Relaxed structures from a DFT study of S on Se's site in free-standing monolayer GaSe

They can include metastable forms and reference structures, such as a clean host or a free molecule. Learned potentials proposed many of the starting structures, and made any amorphous part.

A slab (Ga72SSe71, charge +1, net moment 1 μB), relaxed in HSE06:
144
Lattice="22.6561 0 0 -11.328 19.6207 0 0 0 21" pbc="T T F"
Se 3.801 2.168 8.12
Se 7.561 2.177 8.122
Se 11.329 2.179 8.132
Se 15.096 2.176 8.12
Se 18.858 2.165 8.133
Se 9.445 5.448 8.131
Se 13.213 5.449 8.129
Se 5.681 5.45 8.116
Se 16.977 5.452 8.117
Se -3.782 8.732 8.12
Se 0.003 8.744 8.13
Se 3.786 8.73 8.119
Se 7.557 8.72 8.129
Se 11.33 8.719 8.134
Se 15.101 8.721 8.128
Se -5.665 11.991 8.13
Se -1.888 11.996 8.123
Se 1.892 11.995 8.123
Se 5.668 11.99 8.13
Se 9.442 11.987 8.131
Se 13.217 11.987 8.131
Se -7.548 15.254 8.125
Se -3.773 15.257 8.128
Se 0.002 15.258 8.13
Se 3.777 15.257 8.128
Se 7.552 15.253 8.124
Se 11.331 15.251 8.119
Se -9.428 18.512 8.101
Se -5.653 18.522 8.113
Se -1.885 18.528 8.128
Se 1.888 18.528 8.128
Se 5.655 18.52 8.111
Se 9.434 18.511 8.103
Se 0.006 2.164 8.151
Se -1.898 5.463 8.179
Se 1.906 5.462 8.163
Ga 1.921 3.257 9.238
Ga 20.749 3.251 9.229
Ga 11.332 19.565 9.245
Ga 5.689 3.275 9.274
Ga 9.444 3.27 9.285
Ga 13.213 3.27 9.284
Ga 16.963 3.275 9.273
Ga 7.566 6.544 9.283
Ga 11.329 6.541 9.287
Ga 15.089 6.547 9.282
Ga 0.011 6.576 9.257
Ga 3.824 6.564 9.274
Ga 18.832 6.568 9.273
Ga -1.9 9.828 9.279
Ga 1.908 9.828 9.279
Ga 5.677 9.815 9.284
Ga 9.444 9.81 9.287
Ga 13.214 9.81 9.287
Ga 16.98 9.817 9.284
Ga -3.777 13.081 9.283
Ga 0.002 13.081 9.282
Ga 3.781 13.08 9.283
Ga 7.556 13.076 9.284
Ga 11.33 13.074 9.283
Ga 15.103 13.078 9.284
Ga -5.661 16.345 9.278
Ga -1.886 16.349 9.282
Ga 1.89 16.348 9.282
Ga 5.665 16.342 9.278
Ga 9.442 16.331 9.273
Ga 13.218 16.333 9.273
Ga -7.539 19.595 9.263
Ga -3.771 19.616 9.278
Ga 0.001 19.618 9.283
Ga 3.774 19.615 9.278
Ga 7.541 19.584 9.263
Ga 1.881 3.234 11.708
Ga 20.789 3.228 11.718
Ga 5.674 3.274 11.73
Ga 9.44 3.269 11.742
Ga 13.217 3.27 11.742
Ga 16.978 3.274 11.729
Ga 7.563 6.542 11.741
Ga 11.329 6.54 11.744
Ga 15.092 6.545 11.74
Ga 0.011 6.572 11.729
Ga 3.816 6.552 11.731
Ga 18.84 6.556 11.731
Ga -1.899 9.825 11.735
Ga 1.907 9.825 11.735
Ga 5.675 9.812 11.742
Ga 9.444 9.81 11.744
Ga 13.215 9.811 11.744
Ga 16.983 9.814 11.741
Ga -3.778 13.081 11.74
Ga 0.002 13.08 11.739
Ga 3.781 13.08 11.74
Ga 7.558 13.08 11.742
Ga 11.33 13.078 11.74
Ga 15.101 13.081 11.742
Ga -5.663 16.347 11.735
Ga -1.887 16.349 11.739
Ga 1.89 16.349 11.739
Ga 5.667 16.344 11.735
Ga 9.449 16.343 11.73
Ga 13.212 16.346 11.731
Ga -7.543 19.597 11.719
Ga -3.775 19.617 11.735
Ga 0.001 19.618 11.74
Ga 3.777 19.616 11.735
Ga 7.545 19.586 11.719
Ga 11.332 19.608 11.704
S 0.004 2.165 12.624
Se 18.897 2.165 12.842
Se -1.88 5.43 12.798
Se 1.887 5.427 12.815
Se 3.76 2.168 12.856
Se 7.545 2.176 12.892
Se 11.33 2.178 12.893
Se 15.113 2.175 12.893
Se 5.67 5.444 12.896
Se 9.441 5.447 12.897
Se 13.217 5.447 12.898
Se 16.987 5.446 12.892
Se -3.774 8.718 12.893
Se 0.003 8.731 12.875
Se 3.778 8.716 12.895
Se 7.554 8.718 12.898
Se 11.33 8.719 12.897
Se 15.104 8.719 12.899
Se -5.664 11.991 12.895
Se -1.887 11.991 12.897
Se 1.891 11.991 12.897
Se 5.667 11.99 12.895
Se 9.443 11.991 12.896
Se 13.217 11.991 12.896
Se -7.556 15.268 12.889
Se -3.778 15.26 12.891
Se 0.002 15.258 12.891
Se 3.781 15.26 12.891
Se 7.56 15.267 12.89
Se 11.331 15.262 12.892
Se -9.447 18.545 12.875
Se -5.665 18.529 12.89
Se -1.889 18.53 12.891
Se 1.892 18.53 12.891
Se 5.667 18.527 12.892
Se 9.452 18.544 12.874

A slab (Ga72SSe71, charge -1, net moment 1 μB), relaxed in HSE06:
144
Lattice="22.6561 0 0 -11.328 19.6207 0 0 0 21" pbc="T T F"
Se -0.008 2.185 8.088
Se 3.771 2.185 8.125
Se 7.545 2.186 8.142
Se 11.322 2.186 8.144
Se 15.099 2.184 8.144
Se 18.872 2.182 8.129
Se -1.894 5.456 8.129
Se 1.881 5.456 8.133
Se 5.657 5.457 8.141
Se 9.433 5.456 8.148
Se 13.209 5.455 8.147
Se 16.985 5.454 8.141
Se -3.782 8.723 8.144
Se -0.006 8.726 8.138
Se 3.769 8.723 8.149
Se 7.545 8.725 8.149
Se 11.321 8.725 8.15
Se 15.097 8.724 8.147
Se -5.672 11.993 8.144
Se -1.894 11.994 8.142
Se 1.883 11.994 8.144
Se 5.658 11.994 8.15
Se 9.432 11.994 8.149
Se 13.208 11.994 8.148
Se -7.561 15.264 8.141
Se -3.782 15.262 8.139
Se -0.005 15.264 8.142
Se 3.771 15.263 8.144
Se 7.546 15.265 8.149
Se 11.319 15.263 8.141
Se -9.447 18.533 8.125
Se -5.668 18.533 8.132
Se -1.892 18.535 8.139
Se 1.882 18.534 8.142
Se 5.656 18.533 8.138
Se 9.432 18.534 8.133
Ga -0.004 0.019 9.268
Ga 3.768 0.005 9.276
Ga 7.545 0.004 9.287
Ga 11.322 0.004 9.293
Ga 15.099 0.003 9.294
Ga 18.873 0.005 9.286
Ga -1.884 3.268 9.267
Ga 1.869 3.264 9.268
Ga 5.652 3.275 9.288
Ga 9.433 3.274 9.297
Ga 13.211 3.274 9.298
Ga 16.991 3.273 9.292
Ga -0.008 6.544 9.285
Ga 3.766 6.54 9.295
Ga 7.543 6.545 9.298
Ga 11.322 6.544 9.301
Ga 15.099 6.543 9.297
Ga 18.877 6.539 9.292
Ga -1.893 9.813 9.294
Ga 1.88 9.814 9.297
Ga 5.657 9.814 9.303
Ga 9.432 9.815 9.302
Ga 13.21 9.814 9.301
Ga 16.987 9.813 9.298
Ga -3.782 13.084 9.293
Ga -0.006 13.084 9.295
Ga 3.769 13.085 9.299
Ga 7.545 13.085 9.303
Ga 11.32 13.086 9.298
Ga 15.097 13.085 9.297
Ga -5.67 16.355 9.287
Ga -1.894 16.354 9.291
Ga 1.883 16.354 9.295
Ga 5.657 16.356 9.297
Ga 9.435 16.36 9.295
Ga 13.206 16.359 9.288
Ga 3.764 0.007 11.734
Ga 7.542 0.005 11.746
Ga 18.876 0.005 11.744
Ga -0.01 0.059 11.727
Ga -1.85 3.248 11.726
Ga 1.831 3.249 11.727
Ga 5.637 3.274 11.748
Ga -0.007 6.541 11.744
Ga -5.673 16.357 11.746
Ga -1.895 16.355 11.75
Ga 13.2 16.372 11.747
Ga 11.322 0.004 11.751
Ga 15.102 0.004 11.752
Ga 9.428 3.273 11.756
Ga 13.215 3.273 11.756
Ga 17.004 3.271 11.751
Ga -3.771 6.529 11.751
Ga 3.758 6.531 11.754
Ga 7.542 6.543 11.757
Ga 11.322 6.544 11.76
Ga 15.102 6.542 11.756
Ga -1.892 9.81 11.752
Ga 1.879 9.811 11.756
Ga 5.653 9.811 11.762
Ga 9.432 9.815 11.76
Ga 13.21 9.814 11.76
Ga 16.989 9.81 11.756
Ga -3.783 13.084 11.751
Ga -0.006 13.083 11.754
Ga 3.77 13.084 11.757
Ga 7.546 13.09 11.762
Ga 11.321 13.088 11.757
Ga 15.095 13.089 11.755
Ga 1.883 16.355 11.754
Ga 5.659 16.358 11.756
Ga 9.439 16.371 11.754
S -0.009 2.185 12.736
Se 3.734 2.184 12.886
Se 7.531 2.184 12.899
Se 11.321 2.183 12.905
Se 15.11 2.184 12.902
Se 18.906 2.184 12.892
Se -1.878 5.426 12.891
Se 1.864 5.426 12.894
Se 16.993 5.45 12.904
Se 5.65 5.45 12.905
Se 9.431 5.453 12.909
Se 13.212 5.453 12.909
Se -3.776 8.713 12.902
Se -0.007 8.717 12.905
Se 3.762 8.714 12.908
Se 7.543 8.722 12.911
Se 11.321 8.724 12.912
Se 15.1 8.722 12.908
Se -5.67 11.995 12.904
Se -1.895 11.992 12.903
Se 1.881 11.992 12.907
Se 5.657 11.995 12.911
Se 9.434 11.997 12.911
Se 13.209 11.997 12.909
Se -7.566 15.277 12.898
Se -3.786 15.266 12.9
Se -0.008 15.265 12.903
Se 3.771 15.266 12.907
Se 7.551 15.276 12.908
Se 11.321 15.272 12.905
Se -5.677 18.538 12.894
Se -1.898 18.536 12.9
Se 1.883 18.536 12.904
Se 5.663 18.539 12.906
Se -9.464 18.565 12.886
Se 9.449 18.564 12.894

A slab (Ga72SSe71), relaxed in HSE06:
144
Lattice="22.6561 0 0 -11.328 19.6207 0 0 0 21" pbc="T T F"
Se 0 2.177 8.088
Se 3.779 2.177 8.132
Se 7.552 2.179 8.147
Se 11.329 2.179 8.149
Se 15.106 2.179 8.148
Se 18.878 2.176 8.131
Se 5.665 5.448 8.144
Se 16.992 5.448 8.144
Se -1.888 5.452 8.133
Se 1.889 5.451 8.133
Se -3.776 8.717 8.148
Se 0.001 8.722 8.138
Se 3.777 8.718 8.147
Se -1.888 11.988 8.147
Se 1.889 11.989 8.146
Se 5.665 11.988 8.15
Se 9.441 11.988 8.15
Se -7.552 15.258 8.147
Se -3.775 15.257 8.146
Se 0.001 15.258 8.147
Se 3.776 15.258 8.146
Se 7.553 15.258 8.147
Se 11.329 15.258 8.145
Se -9.438 18.527 8.132
Se -5.661 18.527 8.139
Se -1.887 18.529 8.146
Se 1.888 18.529 8.146
Se 5.661 18.527 8.138
Se 9.439 18.527 8.132
Se 9.441 5.448 8.15
Se 13.217 5.448 8.15
Se 7.552 8.718 8.151
Se 11.329 8.718 8.151
Se 15.105 8.718 8.151
Se -5.664 11.988 8.15
Se 13.217 11.988 8.15
Ga 0 0.012 9.268
Ga -1.876 3.261 9.263
Ga 1.877 3.262 9.264
Ga 5.66 3.267 9.296
Ga 9.44 3.267 9.302
Ga 13.218 3.267 9.302
Ga 16.998 3.268 9.296
Ga -3.774 6.534 9.296
Ga 0.001 6.54 9.287
Ga 3.775 6.536 9.296
Ga 7.551 6.537 9.301
Ga 11.329 6.538 9.303
Ga 15.106 6.537 9.302
Ga -5.662 9.808 9.303
Ga -1.886 9.807 9.298
Ga 1.887 9.808 9.298
Ga 5.663 9.808 9.302
Ga 9.44 9.808 9.304
Ga 13.217 9.808 9.304
Ga -7.552 13.08 9.302
Ga -3.775 13.079 9.3
Ga 0 13.078 9.299
Ga 3.776 13.079 9.3
Ga 7.553 13.08 9.302
Ga 11.329 13.079 9.301
Ga -5.663 16.35 9.297
Ga -1.888 16.348 9.299
Ga 1.889 16.349 9.299
Ga 5.664 16.35 9.297
Ga -9.44 16.352 9.295
Ga 9.442 16.352 9.295
Ga -7.551 19.618 9.286
Ga -3.777 19.618 9.297
Ga 0.001 19.618 9.3
Ga 3.778 19.618 9.297
Ga 7.552 19.618 9.286
Ga 3.775 0 11.742
Ga 18.884 -0.002 11.741
Ga 0.001 0.052 11.723
Ga -1.843 3.241 11.719
Ga 1.841 3.24 11.72
Ga 0.001 6.536 11.742
Ga 15.108 -0.002 11.753
Ga 5.646 3.266 11.752
Ga 9.436 3.267 11.758
Ga 13.221 3.267 11.758
Ga 17.012 3.266 11.752
Ga -3.765 6.524 11.752
Ga 3.766 6.523 11.752
Ga 7.549 6.535 11.758
Ga 11.329 6.537 11.76
Ga 15.109 6.535 11.758
Ga -5.66 9.805 11.759
Ga -1.885 9.805 11.754
Ga 1.886 9.805 11.754
Ga 5.661 9.804 11.759
Ga 9.44 9.809 11.76
Ga 13.217 9.809 11.76
Ga -7.553 13.083 11.759
Ga -3.775 13.079 11.757
Ga 0.001 13.077 11.756
Ga 3.776 13.079 11.756
Ga 7.554 13.083 11.759
Ga 11.329 13.082 11.758
Ga -1.888 16.349 11.755
Ga 1.89 16.349 11.755
Ga -9.447 16.365 11.751
Ga -5.665 16.352 11.753
Ga 5.666 16.352 11.753
Ga 9.448 16.365 11.751
Ga -3.779 19.618 11.753
Ga 0.001 19.618 11.756
S 0 2.178 12.732
Se 3.742 2.178 12.89
Se 7.539 2.178 12.904
Se 11.328 2.178 12.909
Se 15.117 2.178 12.904
Se 18.915 2.178 12.889
Se -1.87 5.418 12.888
Se 1.872 5.418 12.889
Se 5.658 5.444 12.907
Se 9.438 5.447 12.911
Se 13.219 5.447 12.911
Se 17 5.444 12.908
Se -3.769 8.707 12.906
Se 0 8.711 12.905
Se 3.77 8.707 12.905
Se 7.55 8.716 12.91
Se 11.329 8.718 12.912
Se 15.107 8.716 12.911
Se -5.663 11.989 12.909
Se -1.888 11.986 12.907
Se 1.889 11.986 12.907
Se 5.665 11.988 12.909
Se 9.441 11.991 12.911
Se 13.216 11.991 12.912
Se -7.558 15.27 12.905
Se -3.778 15.26 12.908
Se 0.001 15.258 12.907
Se 3.779 15.26 12.908
Se 7.559 15.27 12.904
Se 11.329 15.267 12.906
Se -5.67 18.532 12.904
Se -1.89 18.53 12.907
Se 1.891 18.53 12.907
Se 5.671 18.532 12.904
Se -9.457 18.558 12.888
Se 9.458 18.558 12.889

A slab (Ga72SSe71, charge +1, net moment 1 μB), relaxed in rev-vdW-DF2:
144
Lattice="22.7553 0 0 -11.3777 19.7067 0 0 0 21" pbc="T T F"
Se 0.002 2.182 8.076
Se 3.803 2.183 8.086
Se 7.585 2.191 8.095
Se 11.378 2.194 8.108
Se 15.17 2.19 8.094
Se 18.953 2.183 8.092
Se -1.901 5.481 8.105
Se 1.903 5.48 8.099
Se 5.693 5.472 8.091
Se 9.481 5.47 8.103
Se 13.276 5.47 8.101
Se 17.062 5.473 8.094
Se -3.794 8.76 8.094
Se 0.001 8.767 8.092
Se 3.794 8.758 8.093
Se 7.581 8.754 8.111
Se 11.379 8.752 8.126
Se 15.175 8.755 8.105
Se -5.688 12.039 8.1
Se -1.898 12.039 8.096
Se 1.899 12.039 8.094
Se 5.688 12.04 8.103
Se 9.479 12.043 8.124
Se 13.278 12.043 8.119
Se -7.586 15.326 8.095
Se -3.797 15.321 8.107
Se 0.001 15.321 8.12
Se 3.797 15.322 8.102
Se 7.585 15.327 8.096
Se 11.379 15.328 8.097
Se -9.476 18.603 8.079
Se -5.687 18.607 8.087
Se -1.898 18.613 8.118
Se 1.9 18.612 8.114
Se 5.686 18.606 8.085
Se 9.477 18.603 8.08
Ga 1.902 3.277 9.242
Ga 20.858 3.276 9.24
Ga 11.379 19.694 9.243
Ga 7.573 0.005 9.276
Ga 11.38 0.006 9.279
Ga 15.182 0.003 9.276
Ga 5.691 3.286 9.274
Ga 9.477 3.283 9.283
Ga 13.28 3.284 9.283
Ga 17.062 3.286 9.273
Ga 0.004 6.58 9.261
Ga 3.805 6.573 9.273
Ga 7.584 6.56 9.282
Ga 11.379 6.552 9.284
Ga 15.17 6.565 9.282
Ga 18.95 6.574 9.273
Ga 9.475 9.848 9.283
Ga 13.284 9.849 9.283
Ga -5.685 9.853 9.283
Ga -1.899 9.852 9.276
Ga 1.901 9.853 9.276
Ga 5.682 9.852 9.282
Ga -7.574 13.143 9.282
Ga -3.793 13.129 9.28
Ga 0.001 13.12 9.278
Ga 3.791 13.132 9.28
Ga 7.574 13.144 9.282
Ga 11.381 13.146 9.28
Ga -9.479 16.422 9.274
Ga -5.695 16.423 9.276
Ga -1.903 16.416 9.277
Ga 1.906 16.418 9.277
Ga 5.692 16.423 9.276
Ga 9.481 16.421 9.274
Ga -7.584 19.699 9.263
Ga 7.582 19.694 9.263
Ga 0.001 0.026 11.703
Ga 7.57 0.005 11.735
Ga 11.38 0.006 11.74
Ga 15.185 0.004 11.735
Ga -1.863 3.256 11.704
Ga 1.867 3.257 11.704
Ga 5.676 3.285 11.733
Ga 9.473 3.282 11.741
Ga 13.284 3.283 11.741
Ga 17.077 3.285 11.733
Ga 0.003 6.577 11.724
Ga 3.797 6.561 11.732
Ga 7.581 6.559 11.74
Ga 11.379 6.552 11.744
Ga 15.172 6.563 11.74
Ga 18.958 6.562 11.733
Ga -5.683 9.849 11.741
Ga -1.898 9.849 11.734
Ga 1.9 9.85 11.734
Ga 5.68 9.849 11.741
Ga 9.474 9.848 11.745
Ga 13.285 9.85 11.745
Ga -7.576 13.146 11.741
Ga -3.793 13.128 11.739
Ga 0.001 13.119 11.738
Ga 3.791 13.132 11.739
Ga 7.576 13.148 11.742
Ga 11.381 13.149 11.741
Ga -9.486 16.435 11.732
Ga -5.697 16.425 11.735
Ga -1.903 16.417 11.739
Ga 1.907 16.418 11.739
Ga 5.694 16.425 11.734
Ga 9.487 16.434 11.732
Ga -7.587 19.7 11.722
Ga 7.586 19.696 11.722
S 0.002 2.183 12.695
Se 3.763 2.184 12.894
Se 7.57 2.19 12.918
Se 11.378 2.192 12.914
Se 15.185 2.188 12.918
Se 18.992 2.183 12.887
Se -1.882 5.447 12.874
Se 1.884 5.446 12.88
Se 5.683 5.467 12.921
Se 9.477 5.469 12.922
Se 13.279 5.469 12.924
Se 17.071 5.468 12.918
Se -3.786 8.747 12.918
Se 3.786 8.746 12.919
Se 0.001 8.755 12.91
Se 7.578 8.752 12.914
Se 11.379 8.752 12.902
Se 15.177 8.752 12.919
Se -5.687 12.04 12.922
Se -1.897 12.035 12.919
Se 1.898 12.035 12.921
Se 5.686 12.04 12.919
Se 9.48 12.047 12.901
Se 13.278 12.046 12.906
Se -7.592 15.339 12.918
Se -3.8 15.324 12.908
Se 0.001 15.321 12.896
Se 3.8 15.324 12.913
Se 7.592 15.34 12.917
Se 11.379 15.338 12.915
Se -9.495 18.637 12.901
Se -5.698 18.613 12.915
Se -1.902 18.614 12.897
Se 1.904 18.613 12.901
Se 5.697 18.612 12.917
Se 9.497 18.636 12.899

A slab (Ga72SSe71), relaxed in rev-vdW-DF2:
144
Lattice="22.7553 0 0 -11.3777 19.7067 0 0 0 21" pbc="T T F"
Se 0 2.189 8.063
Se 3.796 2.189 8.101
Se 7.585 2.19 8.118
Se 11.377 2.191 8.12
Se 15.17 2.191 8.116
Se 18.96 2.189 8.099
Se -1.897 5.477 8.099
Se 1.898 5.477 8.102
Se 5.69 5.474 8.116
Se 9.482 5.474 8.121
Se 13.273 5.475 8.12
Se 17.066 5.475 8.114
Se -3.793 8.758 8.117
Se 0 8.762 8.109
Se 3.793 8.758 8.117
Se 7.586 8.758 8.121
Se 11.378 8.759 8.122
Se 15.17 8.759 8.12
Se -5.69 12.043 8.12
Se -1.897 12.044 8.116
Se 1.897 12.044 8.116
Se 5.69 12.042 8.12
Se 9.482 12.042 8.121
Se 13.274 12.043 8.121
Se -7.586 15.327 8.118
Se -3.792 15.327 8.117
Se 0 15.327 8.117
Se 3.792 15.326 8.116
Se 7.586 15.326 8.117
Se 11.378 15.326 8.115
Se -9.479 18.61 8.101
Se -5.685 18.61 8.109
Se -1.896 18.612 8.116
Se 1.895 18.612 8.115
Se 5.686 18.61 8.107
Se 9.48 18.609 8.1
Ga 0 0.011 9.262
Ga 3.794 0 9.282
Ga 7.584 -0.001 9.293
Ga 11.378 0 9.296
Ga 15.171 -0.001 9.292
Ga 18.962 0 9.279
Ga -1.886 3.279 9.261
Ga 1.887 3.278 9.263
Ga 5.684 3.283 9.292
Ga 9.48 3.284 9.299
Ga 13.275 3.284 9.298
Ga 17.071 3.283 9.289
Ga -3.789 6.565 9.29
Ga 0 6.57 9.282
Ga 3.79 6.566 9.292
Ga 7.584 6.568 9.299
Ga 11.378 6.569 9.3
Ga 15.171 6.568 9.297
Ga -5.688 9.852 9.298
Ga -1.895 9.853 9.293
Ga 1.896 9.853 9.293
Ga 5.688 9.852 9.299
Ga 9.481 9.854 9.301
Ga 13.274 9.853 9.3
Ga -7.586 13.139 9.299
Ga -3.792 13.138 9.297
Ga 0 13.138 9.295
Ga 3.793 13.138 9.296
Ga 7.586 13.139 9.299
Ga 11.378 13.139 9.298
Ga -9.483 16.427 9.292
Ga -5.689 16.423 9.294
Ga -1.896 16.422 9.296
Ga 1.897 16.422 9.295
Ga 5.689 16.423 9.292
Ga 9.483 16.427 9.291
Ga 0 0.05 11.72
Ga 3.791 0.002 11.74
Ga 15.174 0 11.749
Ga 18.966 0.002 11.737
Ga -1.854 3.26 11.719
Ga 1.853 3.259 11.721
Ga 17.086 3.282 11.747
Ga -3.781 6.553 11.748
Ga 0 6.565 11.739
Ga -9.489 16.44 11.75
Ga 5.691 16.426 11.75
Ga 9.489 16.44 11.749
Ga 7.582 0 11.751
Ga 11.378 0 11.754
Ga 5.668 3.282 11.751
Ga 9.476 3.284 11.757
Ga 13.279 3.284 11.756
Ga 3.781 6.553 11.75
Ga 7.581 6.566 11.756
Ga 11.378 6.568 11.758
Ga 15.174 6.567 11.755
Ga -5.686 9.849 11.756
Ga 5.685 9.849 11.757
Ga -1.894 9.851 11.75
Ga 1.895 9.85 11.751
Ga 9.48 9.854 11.758
Ga 13.275 9.854 11.758
Ga -7.587 13.143 11.757
Ga -3.792 13.138 11.754
Ga 0 13.137 11.753
Ga 3.793 13.138 11.754
Ga 7.587 13.142 11.756
Ga 11.378 13.143 11.756
Ga -5.691 16.425 11.751
Ga -1.897 16.423 11.754
Ga 1.897 16.423 11.753
S -0.002 2.19 12.744
Se 3.756 2.188 12.917
Se 7.571 2.189 12.929
Se 11.378 2.189 12.933
Se 15.185 2.19 12.927
Se 18.999 2.188 12.913
Se -1.878 5.443 12.915
Se 1.877 5.443 12.915
Se 5.681 5.47 12.931
Se 9.479 5.473 12.936
Se 13.277 5.473 12.935
Se 17.075 5.469 12.929
Se -3.785 8.746 12.928
Se 3.785 8.746 12.929
Se 0 8.751 12.927
Se 7.583 8.757 12.936
Se 11.378 8.758 12.937
Se 15.173 8.756 12.935
Se -5.689 12.043 12.933
Se -1.896 12.04 12.931
Se 1.896 12.04 12.931
Se 5.689 12.043 12.933
Se 9.482 12.046 12.936
Se 13.273 12.046 12.936
Se -7.592 15.34 12.929
Se -3.795 15.329 12.932
Se 0 15.328 12.931
Se 3.795 15.329 12.93
Se 7.592 15.34 12.928
Se 11.377 15.337 12.931
Se -9.498 18.644 12.915
Se -5.695 18.616 12.928
Se -1.898 18.613 12.932
Se 1.9 18.614 12.93
Se 5.696 18.616 12.926
Se 9.498 18.644 12.914

A slab (Ga72SSe71, charge -2), relaxed in rev-vdW-DF2:
144
Lattice="22.7553 0 0 -11.3777 19.7067 0 0 0 21" pbc="T T F"
Se -0.021 2.202 7.931
Se 3.795 2.254 7.907
Se 1.876 5.596 7.906
Se -9.537 18.576 7.906
Se 9.37 18.57 7.91
Se 15.15 2.189 8.032
Se 18.935 2.185 7.984
Se -1.906 5.5 7.983
Se 5.695 5.477 8.032
Se 13.264 5.474 8.048
Se 17.054 5.481 8.022
Se -3.802 8.776 8.032
Se -0.017 8.801 8.007
Se 3.8 8.783 8.02
Se 7.588 8.764 8.034
Se 15.166 8.767 8.048
Se 5.686 12.045 8.033
Se 9.478 12.038 8.034
Se -1.903 12.06 8.038
Se 1.892 12.056 8.033
Se 3.78 15.325 8.033
Se 7.568 15.31 8.021
Se 11.378 15.32 8.033
Se -5.734 18.637 8.035
Se 1.879 18.609 8.038
Se 5.644 18.605 8.008
Se 7.568 2.159 8.087
Se 11.361 2.184 8.056
Se 9.474 5.463 8.051
Se 11.376 8.76 8.054
Se -5.692 12.06 8.056
Se 13.28 12.054 8.052
Se -3.805 15.333 8.09
Se -0.007 15.332 8.054
Se -7.567 15.357 8.087
Se -1.908 18.619 8.09
Ga -1.887 3.279 9.123
Ga 1.91 3.355 9.064
Ga 11.328 19.662 9.067
Ga 5.616 3.245 9.196
Ga 9.445 3.261 9.235
Ga 13.256 3.275 9.221
Ga 17.066 3.278 9.187
Ga -3.787 6.573 9.186
Ga 0.006 6.595 9.161
Ga 3.778 6.569 9.172
Ga 7.567 6.567 9.212
Ga 11.361 6.562 9.225
Ga 15.166 6.571 9.213
Ga -5.69 9.874 9.221
Ga -1.9 9.875 9.206
Ga 1.893 9.859 9.195
Ga 5.689 9.857 9.21
Ga 9.471 9.859 9.219
Ga 13.271 9.871 9.225
Ga -0.006 13.145 9.219
Ga 3.79 13.139 9.211
Ga 7.583 13.136 9.21
Ga -7.583 13.181 9.235
Ga -3.791 13.16 9.236
Ga 11.37 13.154 9.212
Ga -1.913 16.432 9.24
Ga 1.887 16.424 9.219
Ga 5.683 16.422 9.196
Ga 9.475 16.435 9.173
Ga -9.484 16.504 9.197
Ga -5.692 16.577 9.234
Ga -3.929 19.632 9.234
Ga -0.019 19.694 9.236
Ga 3.772 19.699 9.206
Ga 7.566 19.689 9.162
Ga 2.743 0.604 9.661
Ga 0.134 0.051 11.517
Ga 1.92 3.138 11.513
Ga -1.829 3.246 11.576
Ga 17.099 3.273 11.644
Ga -3.766 6.546 11.644
Ga 0.039 6.539 11.621
Ga 3.752 6.526 11.636
Ga 9.499 16.478 11.637
Ga 7.63 19.688 11.622
Ga 5.62 3.245 11.663
Ga 9.459 3.267 11.69
Ga 13.273 3.276 11.678
Ga 7.571 6.56 11.667
Ga 11.366 6.562 11.683
Ga 15.176 6.566 11.671
Ga -1.883 9.846 11.662
Ga 1.898 9.84 11.654
Ga 5.684 9.845 11.667
Ga -5.682 9.859 11.678
Ga 9.474 9.858 11.677
Ga 13.274 9.867 11.683
Ga -3.775 13.129 11.69
Ga 0.005 13.13 11.678
Ga 3.798 13.134 11.668
Ga 7.59 13.145 11.667
Ga -7.581 13.166 11.69
Ga 11.378 13.154 11.668
Ga -1.89 16.418 11.7
Ga 1.905 16.421 11.678
Ga 5.701 16.427 11.654
Ga -9.481 16.501 11.664
Ga -5.645 16.462 11.707
Ga -7.369 19.581 11.666
Ga -3.805 19.649 11.707
Ga 0.016 19.696 11.69
Ga 3.806 19.699 11.662
S 0.02 2.178 12.567
Se 7.56 2.181 12.844
Se 15.196 2.189 12.832
Se 19.015 2.184 12.786
Se -1.865 5.432 12.785
Se 1.88 5.411 12.787
Se 5.672 5.473 12.815
Se 17.083 5.464 12.826
Se -3.779 8.737 12.832
Se 0.006 8.733 12.819
Se 3.786 8.735 12.819
Se 7.58 8.757 12.85
Se 1.907 12.029 12.842
Se 5.693 12.04 12.845
Se 3.81 15.325 12.842
Se 7.602 15.344 12.82
Se 11.37 15.342 12.817
Se -7.59 15.353 12.844
Se 5.714 18.619 12.819
Se 9.526 18.657 12.788
Se 3.757 2.199 12.876
Se 11.383 2.188 12.865
Se 9.472 5.473 12.86
Se 13.279 5.473 12.851
Se 11.375 8.76 12.853
Se 15.173 8.755 12.851
Se -5.685 12.038 12.866
Se -1.878 12.018 12.862
Se 9.48 12.047 12.85
Se 13.271 12.051 12.86
Se -3.763 15.289 12.883
Se 0.024 15.313 12.863
Se -9.508 18.639 12.875
Se -1.849 18.605 12.883
Se 1.927 18.608 12.862
Se -5.516 18.512 13.094
